Relaxed structures: amorphous SiO2/HfO2 with an oxide layer of 50% Tm and 50% W

Each slab has the added oxide between SiO2 below and HfO2 above. Learned potentials melted, quenched and relaxed it. DFT then relaxed only its middle, for up to 12 steps.

A slab (Hf24O114Si24Tm4W4), relaxed in r2SCAN:
170
Lattice="10.5 0 0 0 10.5 0 0 0 30" pbc="T T F"
O 1.272 0.677 5.339
O 3.287 2.171 5.306
O 3.533 9.895 5.25
O 3.229 7.18 5.6
O 9.991 2.781 5.693
O 2.45 4.68 5.817
Si 2.821 0.724 5.853
O 9.232 0.253 6.042
O 5.011 3.895 5.994
Si 0.002 1.269 6.1
O 7.404 2.807 6.149
Si 3.462 3.5 6.213
Si 3.416 8.642 6.281
Si 2.376 6.126 6.511
Si 8.826 3.444 6.621
O 8.62 5.064 6.72
O 0.836 6.633 6.673
Si 6.089 3.212 6.997
O 1.993 8.897 7.077
O 4.726 8.61 7.214
O 7.237 9.408 7.168
Si 8.752 9.887 7.342
O 6.768 6.92 7.414
O 3.221 0.674 7.459
O 9.786 8.64 7.514
Si 0.744 7.982 7.603
O 0.48 1.343 7.66
O 5.498 1.942 7.819
O 3.233 3.182 7.812
Si 7.53 5.58 7.836
Si 6.188 8.374 7.832
O 6.457 4.384 8.049
O 3.021 6.167 8.026
O 9.069 2.975 8.163
Si 3.953 1.817 8.361
O 8.807 0.345 8.661
Si 9.789 1.639 8.72
O 1.181 7.547 9.148
O 8.145 5.858 9.311
O 6.032 8.887 9.375
Si 2.598 6.791 9.488
O 3.935 1.482 9.937
O 3.767 7.782 10
O 10.458 1.759 10.132
Si 5.208 8.221 10.623
O 2.485 5.729 10.737
Si 7.715 6.358 10.788
O 5.64 3.23 10.946
O 6.223 6.989 10.905
Si 4.308 2.356 11.235
O 8.927 7.359 11.182
O 1.727 0.041 11.342
Si 0.29 0.735 11.333
O 9.646 10.067 11.395
O 3.069 3.323 11.594
O 7.45 5.069 11.788
Si 3.125 4.905 11.986
O 4.854 9.028 11.998
Si 6.066 4.307 12.113
Si 9.121 8.7 12.1
O 4.71 5.232 12.297
O 0.263 1.898 12.468
O 4.588 1.422 12.6
O 7.726 8.897 12.798
Tm 3.057 10.04 12.807
O 10.284 8.363 13.195
O 6.258 3.361 13.426
O 2.312 5.095 13.378
Si 5.627 1.939 13.886
Si 0.303 1.818 14.046
O 2.181 8.271 14.059
Tm 6.23 9.153 14.106
O 6.727 0.792 14.172
O 9.225 1.614 14.423
Si 0.619 7.805 14.41
O 1.337 0.652 14.478
O 0.765 3.27 14.685
O 0.32 6.237 14.738
O 4.104 9.678 14.685
O 4.774 2.081 15.208
W 1.703 4.781 15.186
O 5.29 7.562 15.456
W 3.59 8.054 15.534
O 2.801 6.438 15.638
W 8.301 0.642 15.745
O 7.7 9.446 15.724
O 3.102 4.014 15.939
O 0.263 8.41 15.903
Tm 1.389 10.425 16.527
O 9.823 0.464 16.605
O 0.874 5.047 16.842
O 7.403 1.586 16.921
Hf 4.292 2.661 17.03
O 2.918 8.8 17.028
O 5.925 4.451 17.15
Hf 10.187 6.749 17.058
O 2.693 1.477 17.185
O 8.49 5.537 17.19
W 7.13 4.981 18.289
O 5.537 2.305 18.55
O 1.019 6.982 18.534
O 9.144 7.515 18.608
O 6.588 6.778 18.71
O 0.999 10.304 18.7
O 3.381 3.36 18.823
O 6.236 10.179 18.844
O 0.76 3.196 18.905
O 8.124 3.471 18.906
O 3.595 6.877 18.92
Tm 2.128 5.087 19.012
O 8.692 10.339 18.994
O 3.438 10.313 19.147
Hf 7.344 1.438 19.171
Hf 2.102 1.607 19.264
Hf 2.364 8.576 19.259
Hf 7.497 8.618 19.264
O 6.019 4.805 19.953
Hf 4.79 3.185 20.377
Hf 9.919 3.444 20.378
Hf 4.932 6.659 20.354
Hf 10.097 6.853 20.427
Hf 4.923 10.245 20.44
Hf 10.149 10.327 20.393
O 0.729 5.184 20.553
O 6.015 8.432 20.636
O 0.805 8.568 20.602
O 0.724 1.485 20.726
O 6.063 1.505 20.776
O 3.447 1.653 20.85
O 8.725 1.676 20.776
O 3.614 5.029 20.849
O 8.762 5.218 20.784
O 3.537 8.494 20.895
O 8.713 8.545 20.901
O 4.649 3.326 22.51
O 9.901 3.32 22.526
O 4.65 6.827 22.506
O 9.901 6.823 22.527
O 4.648 10.329 22.509
O 9.899 10.319 22.524
O 2.123 3.326 22.708
O 7.375 3.329 22.715
O 2.12 6.825 22.703
O 7.377 6.83 22.715
O 2.121 10.323 22.705
O 7.373 10.332 22.716
Hf 3.24 1.575 22.991
Hf 8.491 1.578 23.01
Hf 3.239 5.078 22.99
Hf 8.492 5.078 23.011
Hf 3.239 8.575 22.988
Hf 8.491 8.581 23.009
Hf 0.66 3.322 24.105
Hf 5.901 3.329 24.098
Hf 0.659 6.823 24.105
Hf 5.901 6.83 24.095
Hf 0.659 10.321 24.103
Hf 5.9 10.331 24.098
O 1.81 1.572 24.523
O 4.61 1.582 24.466
O 7.051 1.582 24.533
O 9.868 1.572 24.479
O 1.807 5.077 24.523
O 4.608 5.083 24.465
O 7.049 5.08 24.527
O 9.864 5.071 24.483
O 1.808 8.57 24.523
O 4.609 8.58 24.462
O 7.048 8.582 24.529
O 9.864 8.579 24.482

A slab (Hf24O114Si24Tm4W4), relaxed in r2SCAN:
170
Lattice="10.5 0 0 0 10.5 0 0 0 30" pbc="T T F"
O 6.418 1.572 5.423
O 6.151 4.342 5.449
O 4.098 6.416 5.424
O 1.29 6.825 5.468
O 8.534 3.008 5.596
O 9.166 7.465 5.568
O 7.341 9.453 5.73
O 0.769 2.7 5.995
Si 6.956 3.012 5.992
O 6.619 6.899 6
O 4.811 10.078 5.988
O 10.021 4.987 6.058
Si 5.498 5.743 6.056
Si 6.309 0.128 6.182
Si 10.364 6.546 6.198
Si 2.75 7.057 6.163
Si 7.791 7.989 6.283
Si 9.867 3.431 6.403
O 2.774 8.665 6.394
O 2.642 0.963 6.453
Si 3.431 10.082 6.817
Si 2.055 2.389 6.951
O 3.116 3.634 6.971
O 6.863 2.955 7.625
O 5.06 5.32 7.563
O 2.64 6.227 7.557
O 6.517 0.387 7.767
O 10.346 6.828 7.809
Si 3.524 4.917 7.916
O 8.091 8.083 7.89
O 9.66 3.035 7.978
O 3.594 10.123 8.423
O 1.585 2.335 8.509
Si 6.589 1.735 8.653
Si 9.029 7.041 8.729
O 8.13 5.674 8.903
Si 0.247 2.928 9.147
O 3.283 4.558 9.489
O 7.846 1.48 9.646
O 5.346 1.897 9.672
O 0.626 4.394 9.715
Si 2.986 9.98 9.895
O 9.376 7.915 10.045
O 2.522 8.428 9.966
O 10.234 2.123 10.445
O 1.913 0.462 10.489
Si 2.003 4.662 10.492
Si 7.784 5.258 10.521
O 6.18 5.47 10.748
O 4.355 10.184 10.803
Si 8.641 2.159 10.861
O 8.167 3.723 10.901
Si 5.071 1.15 11.103
O 1.864 6.125 11.062
O 6.829 8.221 11.128
Si 2.611 7.499 11.249
Si 8.383 7.911 11.352
O 8.484 6.259 11.611
O 4.225 7.291 11.551
O 4.016 2.164 11.8
O 2.139 3.668 11.815
Si 5.289 6.082 11.938
O 6.154 0.677 12.143
O 8.659 1.313 12.21
Tm 1.622 1.319 12.359
O 4.372 4.844 12.397
O 8.892 9.031 12.416
O 1.839 8.158 12.502
Tm 5.597 9.165 12.515
Si 3.609 3.493 12.598
Si 9.174 0.009 13.062
O 0.238 0.126 13.224
O 5.97 6.628 13.292
O 3.006 10.423 13.251
O 3.554 3.053 14.121
W 2.502 8.842 14.103
O 4.246 8.455 14.279
O 6.832 8.772 14.344
O 8.403 0.18 14.511
O 0.829 3.071 14.508
O 2.014 7.23 15.019
W 6.053 7.093 15.176
O 1.635 9.776 15.398
O 7.375 6.134 15.601
Si 3.646 3.029 15.761
O 4.643 6.282 15.949
W 7.576 9.745 15.892
W 0.876 3.181 16.247
O 2.595 1.854 16.279
O 5.081 2.631 16.287
O 2.765 4.341 16.263
O 6.198 8.464 16.579
O 8.919 8.936 16.59
O 10.378 1.795 16.714
O 0.05 4.721 16.711
Hf 2.662 6.51 16.747
O 6.857 0.499 16.975
Hf 2.63 10.332 17.03
O 3.321 8.462 17.104
Hf 5.51 1.842 18.152
O 1.257 6.794 18.272
O 4.137 0.162 18.409
O 1.357 10.144 18.45
O 1.306 3.276 18.459
O 6.571 3.517 18.525
O 3.788 6.378 18.587
Tm 5.093 8.273 18.556
O 6.371 6.53 18.684
O 4.06 3.186 18.789
O 9.205 3.335 18.777
O 9.237 6.748 18.759
Tm 10.383 1.514 18.91
Hf 10.398 4.969 18.87
O 9.252 10.147 18.85
Hf 10.363 8.448 19.015
Hf 5.261 4.93 19.191
O 6.704 1.321 19.753
O 6.71 8.683 19.955
Hf 2.571 3.177 20.163
Hf 7.825 3.248 20.194
Hf 2.498 6.739 20.198
Hf 7.753 6.742 20.179
O 1.368 5.028 20.291
Hf 7.868 10.259 20.277
Hf 2.742 10.355 20.26
O 1.451 1.444 20.359
O 1.327 8.436 20.363
O 3.874 8.489 20.49
O 9.136 5.015 20.638
O 3.901 1.442 20.746
O 9.075 1.543 20.73
O 3.873 4.991 20.719
O 6.623 4.953 20.651
O 9.153 8.416 20.706
O 2.726 3.235 22.334
O 7.976 3.234 22.337
O 2.726 6.737 22.335
O 7.976 6.735 22.337
O 2.727 10.234 22.334
O 7.976 10.233 22.336
O 0.004 3.232 22.537
O 5.255 3.234 22.532
O 0.004 6.731 22.535
O 5.255 6.733 22.532
O 0.005 10.232 22.534
O 5.254 10.234 22.531
Hf 4.144 1.485 22.819
Hf 9.393 1.48 22.822
Hf 4.143 4.984 22.818
Hf 9.392 4.981 22.823
Hf 4.142 8.483 22.817
Hf 9.392 8.481 22.822
Hf 1.479 3.231 23.922
Hf 6.729 3.232 23.922
Hf 1.48 6.731 23.922
Hf 6.729 6.733 23.922
Hf 1.481 10.23 23.921
Hf 6.728 10.233 23.921
O 0.335 1.48 24.347
O 2.777 1.483 24.291
O 5.584 1.484 24.344
O 8.025 1.482 24.294
O 0.334 4.981 24.35
O 2.775 4.983 24.29
O 5.584 4.984 24.345
O 8.025 4.984 24.296
O 0.336 8.481 24.347
O 2.776 8.484 24.293
O 5.584 8.484 24.343
O 8.025 8.484 24.296

A slab (Hf24O114Si24Tm4W4), relaxed in r2SCAN:
170
Lattice="10.5 0 0 0 10.5 0 0 0 30" pbc="T T F"
O 5.259 4.156 5.346
O 2.559 4.74 5.276
O 4.433 6.752 5.29
O 10.474 4.151 5.613
Si 4.066 5.213 5.724
O 2.59 8.597 5.722
O 5.955 1.586 5.83
O 5.133 9.379 5.786
O 7.864 3.404 6.024
O 10.284 9.016 6.001
Si 4.122 8.143 6.129
Si 6.244 3.152 6.21
Si 1.242 4.993 6.228
O 0.971 6.608 6.259
O 7.634 10.082 6.287
Si 6.064 0.06 6.444
Si 1.165 8.214 6.43
Si 9.262 3.897 6.688
Si 8.955 9.348 6.926
O 3.843 5.244 7.323
O 9.126 5.378 7.33
O 8.441 7.936 7.5
O 4.256 7.725 7.727
O 5.896 3.523 7.756
O 1.379 4.453 7.779
O 5.434 0.229 7.944
O 9.848 2.943 7.902
O 1.408 8.662 7.963
O 6.817 6.023 8.103
O 9.446 10.3 8.14
Si 8.358 6.497 8.18
Si 3.867 6.323 8.517
Si 6.134 4.733 8.817
Si 0.545 3.571 8.877
O 2.478 6.59 9.282
Si 1.752 8.042 9.409
Si 5.779 0.64 9.471
O 7.386 0.732 9.488
O 1.563 2.472 9.501
O 4.86 5.492 9.525
Si 8.809 0.011 9.635
O 8.822 6.592 9.729
O 7.156 4.194 9.961
O 2.792 9.062 10.002
O 5.216 2.04 10.076
O 10.423 4.411 10.101
O 8.6 9.085 10.338
O 0.476 7.904 10.364
O 5.067 10.076 10.443
O 9.647 0.925 10.743
Si 9.41 7.746 10.714
Si 2.107 2.249 11.02
Si 3.579 9.92 11.078
O 2.58 0.723 11.238
O 3.373 3.179 11.429
Si 4.811 2.426 11.622
Si 10.307 3.979 11.641
Si 7.256 4.173 11.563
O 8.756 3.191 11.795
O 0.87 2.807 11.955
Si 8.919 1.437 12.117
O 5.964 3.438 12.172
O 9.252 7.518 12.298
O 7.523 0.788 12.368
O 7.413 5.472 12.411
O 3.775 9 12.359
O 10.313 5.209 12.597
O 4.749 1.302 12.743
Si 9.893 6.549 13.451
O 9.74 1.471 13.556
Si 4.191 8.527 13.827
O 4.967 7.145 13.884
Tm 6.302 0.863 14.089
O 0.633 7.141 14.198
Tm 6.487 5.841 14.299
O 7.686 2.767 14.453
O 8.735 6.164 14.582
O 5.032 9.706 14.62
O 0.261 3.637 14.684
O 2.828 8.705 14.719
W 9.363 2.598 15.039
O 2.325 1.426 15.495
O 5.669 4.173 15.603
O 2.574 5.273 15.633
O 7.813 10.296 15.607
Hf 3.4 10.35 15.85
Hf 2.036 3.45 15.904
O 5.016 1.414 15.965
Tm 1.752 7.184 15.953
O 8.811 4.171 16.342
O 7.102 6.732 16.348
O 10.422 9.481 16.342
O 9.733 1.531 16.453
W 8.709 5.941 16.635
O 10.243 6.767 16.743
W 5.478 2.963 16.863
W 8.983 10.204 16.922
O 7.131 2.282 17.272
O 2.906 9.053 17.254
O 3.615 3.096 17.372
O 0.807 3.438 17.36
O 8.399 8.889 18.066
O 5.756 3.914 18.549
O 8.372 6.071 18.543
O 2.144 6.349 18.577
O 9.025 0.804 18.68
O 5.522 9.139 18.709
O 1.839 1.052 18.832
Hf 0.16 2.325 18.813
O 5.422 6.535 18.818
Tm 3.678 7.823 18.831
O 5.22 1.466 19.037
Hf 6.984 7.783 19.046
Hf 3.32 2.471 19.343
Hf 7.184 2.558 19.334
O 9.075 3.469 19.394
O 1.456 3.467 19.846
Hf 5.37 5.225 20.328
Hf 1.965 5.401 20.262
O 0.144 9.166 20.28
O 3.481 9.322 20.339
Hf 5.334 10.372 20.3
O 3.749 4.082 20.39
Hf 8.764 5.218 20.392
O 7.22 9.175 20.534
Hf 8.982 10.209 20.457
Hf 1.747 10.322 20.461
O 7.017 4.022 20.717
O 0.04 1.222 20.836
O 7.174 1.185 20.805
O 0.063 6.059 20.782
O 7.176 6.562 20.797
O 3.534 1.239 20.919
O 3.649 6.548 20.855
O 1.857 0.064 22.505
O 5.356 0.065 22.505
O 8.859 0.064 22.505
O 1.856 5.315 22.503
O 5.357 5.316 22.504
O 8.858 5.315 22.502
O 1.857 2.59 22.697
O 5.357 2.59 22.699
O 8.855 2.59 22.697
O 1.856 7.842 22.695
O 5.357 7.841 22.698
O 8.856 7.841 22.697
Hf 0.105 1.475 22.987
Hf 3.606 1.475 22.988
Hf 7.106 1.476 22.988
Hf 0.106 6.725 22.985
Hf 3.606 6.726 22.986
Hf 7.106 6.726 22.986
Hf 1.857 4.061 24.086
Hf 5.357 4.062 24.087
Hf 8.857 4.062 24.086
Hf 1.857 9.311 24.087
Hf 5.357 9.312 24.088
Hf 8.858 9.311 24.088
O 0.107 0.106 24.462
O 3.606 0.105 24.463
O 7.106 0.104 24.462
O 0.106 2.914 24.509
O 3.607 2.914 24.512
O 7.106 2.913 24.515
O 0.105 5.356 24.46
O 3.606 5.356 24.46
O 7.108 5.355 24.459
O 0.107 8.163 24.511
O 3.606 8.164 24.512
O 7.107 8.163 24.514

A slab (Hf24O114Si24Tm4W4), relaxed in r2SCAN:
170
Lattice="10.5 0 0 0 10.5 0 0 0 30" pbc="T T F"
O 8.712 0.802 5.279
O 3.571 0.845 5.446
O 0.924 1.578 5.394
O 3.072 6.178 5.435
O 9.361 3.34 5.521
O 2.744 3.464 5.535
O 8.337 8.736 5.72
O 6.132 10.405 5.677
O 0.664 5.128 5.842
Si 9.87 1.815 5.858
O 8.807 6.131 5.93
O 4.128 8.732 5.905
Si 2.43 1.911 5.963
Si 7.721 10.218 6.022
Si 2.249 4.91 6.083
Si 4.583 10.281 6.204
Si 9.651 4.77 6.264
Si 3.612 7.319 6.491
Si 8.448 7.494 6.761
O 4.711 6.505 7.369
O 9.931 1.533 7.462
O 7.008 7.413 7.455
O 2.352 7.602 7.501
O 2.51 1.845 7.59
O 7.852 10.403 7.635
O 2.392 4.998 7.708
O 4.439 0.126 7.807
O 9.295 4.494 7.837
O 9.434 7.773 8.039
O 7.606 2.42 8.131
O 6.715 4.896 8.219
Si 6.062 6.389 8.229
Si 8.604 1.15 8.316
Si 2.115 6.365 8.539
Si 3.667 1.329 8.608
Si 7.96 3.932 8.589
O 4.771 2.489 8.985
O 0.676 6.442 9.249
Si 10.257 7.768 9.414
O 0.737 9.081 9.548
O 5.951 6.941 9.718
O 2.802 0.608 9.846
O 3.147 6.342 9.794
O 8.745 1.086 9.936
O 8.324 3.713 10.175
Si 5.118 3.038 10.522
Si 1.888 9.792 10.481
O 5.629 4.564 10.709
O 9.285 7.571 10.688
Si 8 2.245 10.851
O 2.996 8.684 10.91
O 6.389 2.089 10.961
Si 5.866 6.112 11.099
Si 3.178 7.098 11.239
O 3.79 2.912 11.371
O 1.233 0.023 11.728
O 7.231 6.328 11.906
O 4.632 6.77 11.91
Tm 2.255 1.783 12.074
Si 8.684 7.018 12.099
O 8.615 2.105 12.34
O 2.092 6.548 12.268
O 9.62 5.939 12.82
O 8.511 8.293 13.108
O 3.827 0.862 13.246
O 0.981 3.187 13.178
Tm 0.928 5.529 13.534
Si 8.124 1.917 13.867
O 5.871 9.497 13.931
O 6.689 2.534 14.189
O 2.914 9.015 14.228
O 8.304 0.425 14.43
W 4.318 10.19 14.456
Si 0.409 2.84 14.639
O 9.232 2.91 14.735
Hf 7.734 9.022 14.685
O 0.802 1.463 15.32
O 0.849 6.993 15.348
O 6.901 7.231 15.343
O 0.853 4.159 15.5
O 3.416 3.534 15.725
O 4.628 0.811 15.822
Tm 5.488 2.81 15.797
Hf 2.435 8.341 16.052
O 9.238 8.401 16.16
O 4.363 8.718 16.31
O 6.689 4.59 16.39
O 2.986 6.053 16.52
Si 7.109 6.154 16.475
O 1.776 10.153 16.482
O 8.789 5.787 16.575
Tm 8.731 3.544 16.832
W 10.201 7.078 16.829
Si 0.871 0.951 16.946
W 2.426 4.421 16.924
O 7.019 9.878 16.888
O 9.524 1.201 17.203
O 7.112 2.098 17.152
O 1.352 2.47 17.572
O 0.755 5.333 17.61
O 1.131 8.056 17.648
O 6.614 6.82 17.894
W 7.859 0.616 18.032
Hf 5.357 8.969 17.995
O 3.421 4.06 18.444
O 0.805 0.335 18.657
O 9.664 7.136 18.686
O 4.067 10.249 18.674
O 9.544 3.678 18.926
O 8.996 9.775 18.936
O 4.443 7.404 19.09
O 6.566 10.179 19.257
Hf 0.414 8.921 19.443
O 7.872 1.632 19.614
Hf 0.617 2.2 19.551
Hf 0.16 5.499 19.583
Hf 6.108 6.333 19.8
O 6.864 4.535 19.931
O 1.381 6.953 20.119
O 1.486 4.067 20.184
O 2.327 1.765 20.418
Hf 3.642 0.191 20.524
Hf 3.426 3.554 20.546
O 7.117 7.849 20.488
O 2.134 9.269 20.464
Hf 8.354 3.454 20.642
Hf 3.197 7.47 20.694
Hf 7.941 9.592 20.699
O 4.359 5.493 20.962
O 4.663 1.979 21.064
O 9.881 2.017 21.114
O 9.482 5.144 21.11
O 9.799 8.937 21.125
O 4.549 8.941 21.203
O 3.246 0.114 22.764
O 8.498 0.108 22.763
O 3.246 3.602 22.755
O 8.501 3.62 22.755
O 3.252 7.091 22.761
O 8.504 7.119 22.753
O 5.775 3.611 22.943
O 5.777 7.107 22.944
O 0.524 0.11 22.969
O 5.77 0.112 22.959
O 0.523 3.613 22.957
O 0.531 7.114 22.953
Hf 4.654 1.862 23.245
Hf 9.912 1.863 23.247
Hf 4.655 5.357 23.239
Hf 9.911 5.365 23.24
Hf 4.663 8.857 23.242
Hf 9.911 8.86 23.252
Hf 7.243 0.112 24.343
Hf 1.995 3.609 24.344
Hf 7.24 3.615 24.335
Hf 1.995 7.105 24.346
Hf 7.245 7.11 24.335
Hf 1.996 0.109 24.352
O 3.285 1.862 24.721
O 8.531 1.869 24.709
O 3.285 5.348 24.715
O 8.532 5.37 24.706
O 3.287 8.852 24.709
O 8.535 8.861 24.719
O 0.844 1.863 24.777
O 6.092 1.868 24.768
O 0.842 5.363 24.773
O 6.09 5.362 24.764
O 0.847 8.855 24.783
O 6.096 8.858 24.767

A slab (Hf24O114Si24Tm4W4), relaxed in r2SCAN:
170
Lattice="10.5 0 0 0 10.5 0 0 0 30" pbc="T T F"
O 4.519 5.859 5.212
O 4.384 8.617 5.314
O 6.736 7.377 5.351
O 4.951 3.143 5.547
O 5.227 0.574 5.749
O 8.844 5.83 5.69
Si 5.155 7.275 5.735
O 8.979 3.137 5.888
O 2.621 10.382 6.001
O 0.638 4.596 6.146
Si 4.517 4.554 6.203
Si 4.161 9.939 6.221
Si 8.043 7.101 6.286
O 9.036 8.365 6.348
O 8.569 0.456 6.395
Si 9.541 4.578 6.405
O 1.422 2.11 6.456
Si 5.426 1.963 6.564
Si 8.461 1.982 6.91
O 3.075 4.313 6.897
Si 1.598 0.597 7.037
Si 1.624 3.633 7.011
O 6.899 2.22 7.13
Si 9.264 9.726 7.185
O 0.322 10.137 7.229
O 5.689 4.797 7.31
O 5.017 7.252 7.362
O 7.51 6.721 7.784
O 4.508 1.939 7.918
O 4.37 9.854 7.86
O 9.303 4.631 8.039
Si 6.006 6.187 8.083
O 9.339 2.092 8.292
O 2.257 0.732 8.515
O 1.1 3.578 8.564
Si 3.866 0.668 8.701
O 8.564 9.489 8.652
Si 10.008 3.449 8.924
O 5.646 6.152 9.649
Si 8.599 9.147 10.23
O 4.021 0.912 10.301
O 10.087 3.462 10.506
O 9.191 7.701 10.772
O 7.09 9.168 10.827
O 9.467 10.305 10.918
O 1.402 0.588 11.015
O 0.484 5.939 11.245
Si 5.209 6.266 11.211
Si 2.928 0.784 11.516
O 4.07 7.432 11.534
Si 10.482 4.464 11.702
O 4.663 4.877 11.763
Si 0.288 10.226 11.838
Si 10.33 7.298 11.895
O 6.531 6.827 12.019
O 0.732 8.636 11.995
Si 6.833 8.426 12.25
O 3.243 9.899 12.219
O 9.001 4.517 12.357
O 2.898 1.945 12.668
Si 4.028 8.612 12.663
O 1.034 3.905 12.81
O 5.544 9.054 12.973
Tm 3.386 4.023 13.106
O 0.044 0.408 13.256
O 8.048 8.515 13.297
O 10.024 6.764 13.465
O 7.582 2.678 13.612
Si 8.502 4.035 13.777
Tm 1.019 1.988 14.078
O 2.549 5.755 14.104
O 3.295 8.248 14.051
O 7.615 5.223 14.399
O 4.886 3.479 14.588
Hf 8.308 7.06 14.617
O 5.708 0.788 14.799
O 9.744 3.735 14.812
W 6.256 2.392 14.881
Si 3.005 7.034 15.023
Hf 0.778 5.228 15.109
O 2.022 3.509 15.375
O 4.345 6.736 15.861
O 1.65 7.108 15.912
O 1.098 0.825 15.965
O 9.553 6.359 16.045
O 7.032 8.121 16.005
O 7.13 2.688 16.437
O 6.485 5.426 16.702
O 9.085 1.12 16.755
O 0.889 4.88 17.13
Si 5.022 5.885 17.063
Tm 8.352 4.74 17.182
O 4.387 9.475 17.215
W 0.145 0.571 17.438
O 3.887 1.825 17.36
Hf 2.382 3.562 17.443
O 6.579 0.072 17.456
O 3.945 4.772 17.533
W 6.509 8.681 17.63
O 0.259 9.314 17.685
Tm 0.475 7.077 17.761
W 4.576 0.432 18.215
O 5.389 7.074 18.238
Hf 7.655 1.773 18.296
O 1.273 1.748 18.422
O 7.953 8.285 18.511
O 9.125 3.217 18.612
O 6.596 3.564 18.694
O 9.235 5.964 18.764
O 9.166 0.623 19.155
O 1.934 6.752 19.252
O 5.691 9.218 19.405
O 5.866 1.299 19.476
O 2.183 3.821 19.528
O 3.465 0.353 19.648
Hf 5.787 3.825 20.412
Hf 5.533 7.097 20.433
Hf 2.099 1.836 20.468
Hf 9.317 3.868 20.452
O 7.121 5.515 20.529
Hf 8.884 6.867 20.514
O 4.348 5.435 20.553
Hf 2.16 5.519 20.606
O 10.113 8.397 20.73
O 0.885 0.329 20.853
O 0.014 5.465 20.931
Hf 9.529 10.328 20.93
Hf 5.682 10.378 21.046
O 4 2.69 21.139
O 0.334 2.825 21.141
O 7.555 2.993 21.149
O 7.279 7.978 21.167
O 4.224 8.34 21.214
O 7.503 0.064 21.272
O 2.18 6.713 22.738
O 5.673 6.708 22.742
O 9.172 6.71 22.739
O 2.184 1.457 22.763
O 5.676 1.455 22.764
O 9.171 1.455 22.765
O 2.18 3.983 22.948
O 2.182 9.24 22.936
O 5.685 9.238 22.939
O 9.18 9.238 22.937
O 5.676 3.981 22.958
O 9.176 3.981 22.953
Hf 0.428 2.869 23.245
Hf 3.927 2.866 23.25
Hf 0.431 8.123 23.216
Hf 3.932 8.121 23.218
Hf 7.431 8.12 23.22
Hf 7.425 2.867 23.251
Hf 2.183 0.199 24.34
Hf 5.683 0.199 24.343
Hf 9.181 0.199 24.342
Hf 2.179 5.462 24.327
Hf 5.676 5.462 24.334
Hf 9.177 5.461 24.329
O 0.43 1.494 24.715
O 3.929 1.493 24.724
O 7.425 1.495 24.726
O 0.427 6.753 24.688
O 3.925 6.753 24.695
O 7.425 6.754 24.697
O 0.43 4.314 24.763
O 3.924 4.311 24.77
O 7.428 4.314 24.768
O 3.934 9.549 24.754
O 0.432 9.551 24.754
O 7.434 9.55 24.759
